Relaxed point defects in As3Ga7O18 (P-1)

Each is one defect in a periodic cell, named by the atoms that it adds and removes. Nearby atoms may have rearranged, and its site needn't be the most stable one. Unless it was free, the lattice is the bulk crystal's, which may come from another functional.

Hf in place of one Ga atom (As12Ga27HfO72, charge +1), loosely relaxed in r2SCAN+rVV10:
112
Lattice="7.3574 -1.6217 7.5861 -5.3265 4.9056 8.0912 -8.4838 -6.7756 0.2355" pbc="T T T"
As -0.011 -0.01 0.02
O -1.077 -0.473 1.505
As -2.618 -1.591 1.67
Ga -6.882 -4.943 1.828
O -4.067 -2.662 1.91
O -1.52 -2.915 2.282
O -6.749 -3.026 2.404
O -5.379 -5.033 3.082
O 2.597 -0.857 3.154
Ga -0.974 0.431 3.212
O -2.692 -0.868 3.335
O -7.857 -5.456 3.425
Ga -5.057 -3.193 3.403
Ga -1.333 -5.305 4.559
O 1.445 -3.009 4.555
Ga 2.995 -2.043 4.57
O -0.549 -0.812 4.61
Ga -3.434 1.385 4.748
Ga -6.618 -5.391 4.776
O -3.836 -3.046 4.764
Ga -2.286 -2.078 4.751
O -5.865 -0.891 4.808
O -1.026 -3.455 4.91
O -9.069 -3.202 5.031
Ga -7.526 -2.18 4.98
O -6.292 -3.535 5.084
O -11.644 -3.535 5.344
O -4.905 -5.522 5.733
O -1.736 1.198 5.688
O 0.833 0.935 6.043
O -2.332 -5.801 6.06
Ga 0.5 -3.54 6.133
O -4.458 0.866 6.234
As -3.803 -6.853 6.329
O 3.133 -1.173 6.265
As -0.613 -0.14 6.29
Ga -4.807 -3.609 6.359
O -2.157 -1.24 6.464
As -5.913 -0.191 6.491
Ga -10.107 -3.718 6.603
O 5.807 -1.515 6.585
O -7.447 -1.311 6.665
O 0.512 -1.573 6.784
O -4.795 -1.645 7.003
O -10.086 -1.723 7.141
O 2.101 -3.372 7.185
O -3.195 -3.456 7.385
O -5.298 3.218 7.509
O -8.494 -3.506 7.597
Ga 3.102 -5.009 7.696
O -0.523 -3.973 7.706
O 1.486 -6.123 7.791
Ga -2.137 -5.091 7.828
As 2.077 -1.672 7.753
Ga 1.017 1.632 7.846
O -2.667 2.659 7.92
O -3.774 -6.178 8
O -5.872 -4.012 7.958
As -3.212 -1.765 7.957
O -0.608 0.529 7.963
Ga -4.284 1.567 8.037
As -8.524 -1.814 8.149
O -7.956 2.624 8.094
O -5.903 0.481 8.157
O -1.136 -6.711 8.376
O 2.046 0.011 8.357
O -3.265 -0.084 8.555
O 3.636 -1.778 8.742
O -8.566 -0.119 8.713
O -1.644 -1.886 8.933
O -6.956 -1.901 9.142
O 1.003 -2.194 9.281
O -12.24 -1.988 9.293
As -0.481 -3.321 9.39
Ga 3.68 0.177 9.372
O -4.241 -2.342 9.525
O -1.932 -4.416 9.616
As -5.906 -3.346 9.636
O -9.593 -2.327 9.633
Ga -1.639 0.081 9.56
As -2.657 3.344 9.584
Ga -6.962 0.084 9.735
O -4.119 2.297 9.819
O -7.364 -4.391 9.877
O -4.854 -4.699 10.237
O -1.567 2 10.191
O 5.191 0.256 10.652
O -0.131 -0.014 10.819
Ga 1.169 -1.321 10.97
O 2.726 -0.378 10.966
O -5.446 -0.008 10.958
O -0.72 -2.721 11.103
Ga 0.126 1.859 11.134
Ga -4.192 -1.329 11.166
O -2.602 -0.438 11.155
Hf -3.048 -4.408 11.25
O -5.951 -2.652 11.341
Ga -9.44 -1.474 11.33
O -7.919 -0.463 11.325
Ga -5.142 1.847 11.313
O -3.657 -2.661 12.453
Ga -1.361 -0.348 12.5
O 1.374 1.88 12.476
Ga -5.645 -3.865 12.764
O -9.047 -2.655 12.751
O -1.083 1.503 12.831
O -4.886 -0.607 13.507
O 0.33 -0.495 13.477
O -2.376 -0.856 13.982
Ga 0.422 1.413 14.094
As -3.82 -1.918 14.23
O -5.364 -2.974 14.385

Hf in place of one Ga atom (As12Ga27HfO72, charge -1), loosely relaxed in r2SCAN+rVV10:
112
Lattice="7.3574 -1.6217 7.5861 -5.3265 4.9056 8.0912 -8.4838 -6.7756 0.2355" pbc="T T T"
O -1.025 -0.558 1.505
As -2.594 -1.613 1.65
Hf -7.06 -4.576 1.817
O -4.041 -2.69 1.889
O -1.506 -2.954 2.282
O -6.738 -2.858 2.847
O -5.408 -4.976 3.088
O -2.196 1.675 3.053
O 2.58 -0.83 3.166
Ga -0.96 0.301 3.218
O -2.682 -0.939 3.344
O -7.902 -5.46 3.469
Ga -4.978 -3.123 3.457
Ga -1.343 -5.334 4.574
O 1.408 -2.977 4.593
O -0.537 -0.861 4.647
Ga -3.43 1.339 4.74
Ga -6.636 -5.359 4.823
O -3.808 -3.091 4.821
Ga -2.262 -2.106 4.782
O -5.741 -0.909 4.799
O -9.104 -3.159 4.938
Ga -7.553 -2.148 4.924
O -1.04 -3.489 4.952
O -11.604 -3.58 5.29
O -6.342 -3.548 5.253
O -4.909 -5.549 5.704
O -1.714 1.195 5.689
O -2.37 -5.82 6.06
O 0.836 0.89 6.066
Ga 0.478 -3.58 6.192
O 3.128 -1.206 6.25
O -4.456 0.877 6.226
As -3.823 -6.893 6.32
As -0.626 -0.152 6.321
Ga -4.827 -3.633 6.395
Ga -10.09 -3.669 6.534
O -2.199 -1.209 6.456
As -5.92 -0.182 6.456
O 5.78 -1.553 6.582
O -7.424 -1.319 6.671
O 0.456 -1.614 6.889
O -4.828 -1.629 6.977
O -10.072 -1.7 7.132
O 2.111 -3.388 7.187
O -3.225 -3.405 7.414
O -5.313 3.195 7.467
O -8.501 -3.507 7.588
O 1.524 -6.12 7.771
Ga -2.262 -5.028 7.835
O -0.491 -4.231 7.77
As 2.104 -1.69 7.824
As -3.328 -1.658 7.948
Ga 1.02 1.632 7.862
O -2.688 2.745 7.893
O -3.821 -6.168 7.977
O -5.859 -4.019 7.988
O -0.621 0.545 7.976
Ga -4.313 1.62 8.017
As -8.508 -1.804 8.13
O -5.926 0.48 8.135
O -7.916 2.604 8.068
As -5.335 4.858 8.062
O -1.274 -6.771 8.332
O 2.101 0.047 8.299
O -3.341 0.058 8.505
O 3.772 -1.77 8.686
O -8.56 -0.107 8.701
O -1.892 -1.756 8.943
O -6.989 -1.915 9.154
O 1.328 -2.17 9.336
O -12.275 -1.913 9.305
As -0.631 -3.157 9.43
Ga 3.663 0.181 9.384
O -4.378 -2.21 9.459
Ga -1.723 0.182 9.549
O -9.619 -2.273 9.627
As -2.671 3.413 9.564
O -1.923 -4.596 9.702
As -5.859 -3.342 9.655
Ga -6.956 0.053 9.739
O -4.137 2.36 9.815
O -7.3 -4.417 9.891
O -4.711 -4.664 10.241
O -1.57 2.079 10.164
O -0.124 0.049 10.694
Ga 1.141 -1.308 10.989
O 2.691 -0.311 10.982
O -5.459 -0.045 10.991
O -2.69 -0.288 11.141
Ga 0.13 1.863 11.133
Ga -3.016 -4.862 11.201
Ga -4.156 -1.363 11.154
O -5.954 -2.654 11.331
Ga -9.492 -1.454 11.349
O -7.943 -0.471 11.335
Ga -5.111 1.796 11.309
O -0.755 -2.248 11.569
Ga -1.304 -0.592 12.372
O -3.728 -2.613 12.512
O 1.403 1.94 12.46
Ga -2.319 2.81 12.639
Ga -5.534 -3.871 12.706
O -9.055 -2.684 12.73
O -1.084 1.425 12.766
O 0.376 -0.485 13.428
O -4.913 -0.59 13.562
O -2.363 -0.84 13.944
Ga 0.404 1.403 14.019
As -3.801 -1.903 14.174
O -5.376 -2.997 14.391
Ga -2.158 -0.093 15.718

Hf in place of one Ga atom (As12Ga27HfO72, charge +1), loosely relaxed in HSE06:
112
Lattice="7.3574 -1.6217 7.5861 -5.3265 4.9056 8.0912 -8.4838 -6.7756 0.2355" pbc="T T T"
As -0.014 -0.019 0.023
O -1.086 -0.473 1.491
As -2.615 -1.607 1.67
Ga -6.876 -4.96 1.824
O -4.055 -2.683 1.905
O -1.502 -2.925 2.253
O -6.76 -3.029 2.399
O -5.374 -5.031 3.084
O 2.616 -0.891 3.137
Ga -0.955 0.424 3.2
O -2.67 -0.908 3.321
O -7.827 -5.495 3.422
Ga -5.06 -3.199 3.385
Ga -1.328 -5.298 4.571
O 1.418 -2.969 4.562
Ga 2.984 -2.035 4.579
O -0.571 -0.773 4.636
Ga -6.64 -5.359 4.8
O -3.858 -3.021 4.75
Ga -2.294 -2.082 4.761
O -5.972 -0.845 4.771
Ga -3.397 1.428 4.75
O -1.035 -3.45 4.904
Ga -7.544 -2.178 5.006
O -6.296 -3.518 5.078
O -9.054 -3.263 5.072
O -4.925 -5.518 5.752
O -1.759 1.199 5.754
O -2.353 -5.79 6.051
Ga 0.484 -3.502 6.14
O 0.822 0.95 6.06
O -4.484 0.885 6.203
As -3.814 -6.847 6.324
O 3.143 -1.18 6.281
As -0.622 -0.128 6.306
Ga -4.815 -3.595 6.35
O -2.14 -1.257 6.474
As -5.934 -0.173 6.48
Ga -10.099 -3.714 6.625
O 5.818 -1.497 6.575
O -7.434 -1.317 6.685
O 0.527 -1.55 6.791
O -4.792 -1.612 6.954
O -10.062 -1.703 7.137
O 2.08 -3.359 7.204
O -3.218 -3.438 7.373
O -5.311 3.225 7.504
O -8.503 -3.502 7.635
Ga 3.102 -5.013 7.698
O -0.534 -3.961 7.702
O 1.494 -6.139 7.787
Ga -2.14 -5.099 7.799
As 2.088 -1.67 7.759
As -3.226 -1.756 7.942
Ga 1.028 1.63 7.859
O -2.681 2.674 7.919
O -3.767 -6.197 7.989
O -5.872 -4.002 7.96
O -0.587 0.508 7.979
Ga -4.284 1.561 8.019
O -5.892 0.468 8.149
O -7.971 2.645 8.091
As -8.519 -1.815 8.165
O -1.118 -6.73 8.357
O 2.063 -0.006 8.378
O -3.247 -0.082 8.526
O -8.545 -0.126 8.715
O 3.615 -1.802 8.769
O -1.676 -1.911 8.94
O -6.966 -1.926 9.163
O 0.945 -2.199 9.319
O -12.253 -2.014 9.298
As -0.518 -3.346 9.394
Ga 3.722 0.204 9.38
O -4.27 -2.294 9.487
O -1.947 -4.475 9.561
As -5.869 -3.355 9.638
O -9.607 -2.313 9.63
Ga -1.641 0.067 9.554
As -2.647 3.332 9.58
Ga -6.949 0.065 9.738
O -4.098 2.273 9.811
O -7.305 -4.431 9.891
O -4.766 -4.67 10.214
O -1.532 1.995 10.151
O 5.217 0.234 10.679
O -0.135 -0.047 10.842
Ga 1.235 -1.268 10.932
O 2.766 -0.344 10.968
O -5.436 -0.021 10.968
O -0.955 -2.9 11.119
Ga 0.134 1.834 11.115
Ga -4.174 -1.333 11.159
O -2.6 -0.414 11.152
Hf -2.954 -4.357 11.274
O -5.906 -2.677 11.334
Ga -9.438 -1.464 11.323
O -7.899 -0.488 11.333
Ga -5.125 1.818 11.292
O -3.618 -2.624 12.451
Ga -1.381 -0.328 12.512
O 1.355 1.907 12.472
Ga -5.639 -3.878 12.759
O -9.077 -2.626 12.761
O -1.096 1.52 12.817
O -4.258 -5.124 12.907
O -4.895 -0.609 13.52
O 0.298 -0.481 13.511
O -2.393 -0.832 13.992
Ga 0.41 1.429 14.09
As -3.823 -1.917 14.224
O -5.337 -2.984 14.373

Hf in place of one Ga atom (As12Ga27HfO72, atomic moments summing to 0.9 μB), loosely relaxed in HSE06:
112
Lattice="7.3574 -1.6217 7.5861 -5.3265 4.9056 8.0912 -8.4838 -6.7756 0.2355" pbc="T T T"
As -0.013 -0.016 0.015
O -1.085 -0.468 1.497
As -2.616 -1.597 1.677
Ga -6.882 -4.948 1.83
O -4.059 -2.673 1.914
O -1.501 -2.92 2.256
O -6.772 -3.019 2.42
O -5.374 -5.023 3.088
O 2.599 -0.885 3.154
Ga -0.949 0.425 3.198
O -2.681 -0.901 3.336
O -7.829 -5.483 3.425
Ga -5.067 -3.184 3.394
Ga -1.324 -5.306 4.565
O 1.419 -2.976 4.568
Ga 2.979 -2.034 4.583
O -0.56 -0.775 4.624
O -5.969 -0.851 4.742
Ga -3.387 1.427 4.742
Ga -6.633 -5.363 4.796
O -3.856 -3.031 4.753
Ga -2.297 -2.085 4.76
O -1.036 -3.449 4.901
Ga -7.543 -2.176 5.001
O -6.295 -3.519 5.086
O -9.042 -3.279 5.077
O -4.922 -5.519 5.751
O -1.756 1.199 5.756
O -2.35 -5.794 6.048
Ga 0.484 -3.511 6.145
O 0.829 0.945 6.056
O -4.48 0.884 6.191
As -3.809 -6.851 6.323
O 3.137 -1.178 6.279
As -0.615 -0.13 6.299
Ga -4.812 -3.601 6.355
O -2.14 -1.255 6.468
As -5.929 -0.175 6.468
Ga -10.091 -3.72 6.635
O 5.804 -1.501 6.577
O -7.426 -1.32 6.678
O 0.521 -1.551 6.792
O -4.787 -1.612 6.938
O -10.053 -1.703 7.131
O 2.08 -3.365 7.208
O -3.213 -3.444 7.371
O -5.321 3.206 7.514
O -8.499 -3.521 7.645
Ga 3.108 -5.006 7.704
O -0.534 -3.958 7.708
O 1.499 -6.125 7.807
Ga -2.139 -5.098 7.802
As 2.086 -1.667 7.762
As -3.228 -1.752 7.936
Ga 1.033 1.63 7.859
O -2.685 2.681 7.921
O -3.766 -6.19 7.991
O -5.869 -4.002 7.963
O -0.585 0.509 7.977
Ga -4.288 1.567 8.017
O -5.887 0.464 8.142
O -7.972 2.649 8.096
As -8.514 -1.815 8.165
O -1.119 -6.715 8.361
O 2.063 0.008 8.379
O -3.247 -0.066 8.517
O -8.541 -0.11 8.712
O 3.617 -1.793 8.774
O -1.68 -1.899 8.943
O -6.967 -1.922 9.163
O 0.942 -2.192 9.322
O -12.251 -2.006 9.301
As -0.531 -3.337 9.403
Ga 3.727 0.215 9.378
O -4.286 -2.275 9.469
Ga -1.643 0.082 9.547
O -1.958 -4.462 9.562
As -5.871 -3.35 9.643
O -9.612 -2.307 9.639
As -2.654 3.342 9.587
Ga -6.947 0.076 9.734
O -4.099 2.276 9.818
O -7.3 -4.432 9.9
O -1.53 2.005 10.149
O -4.759 -4.659 10.219
O 5.215 0.227 10.684
O -0.135 -0.041 10.839
Ga 1.241 -1.254 10.924
O 2.764 -0.321 10.967
O -5.431 -0.02 10.963
O -0.985 -2.892 11.135
Ga -4.161 -1.331 11.136
O -2.606 -0.384 11.146
Ga 0.128 1.847 11.123
Hf -2.944 -4.347 11.287
O -5.929 -2.669 11.344
Ga -9.436 -1.456 11.324
O -7.897 -0.477 11.329
Ga -5.128 1.824 11.301
O -3.609 -2.636 12.385
Ga -1.381 -0.331 12.505
O 1.356 1.904 12.476
O -9.07 -2.628 12.749
Ga -5.64 -3.875 12.755
O -1.096 1.521 12.817
O -4.255 -5.121 12.909
O -4.907 -0.599 13.532
O 0.299 -0.483 13.502
O -2.392 -0.824 13.989
Ga 0.409 1.423 14.092
As -3.826 -1.903 14.244
O -5.36 -2.99 14.38
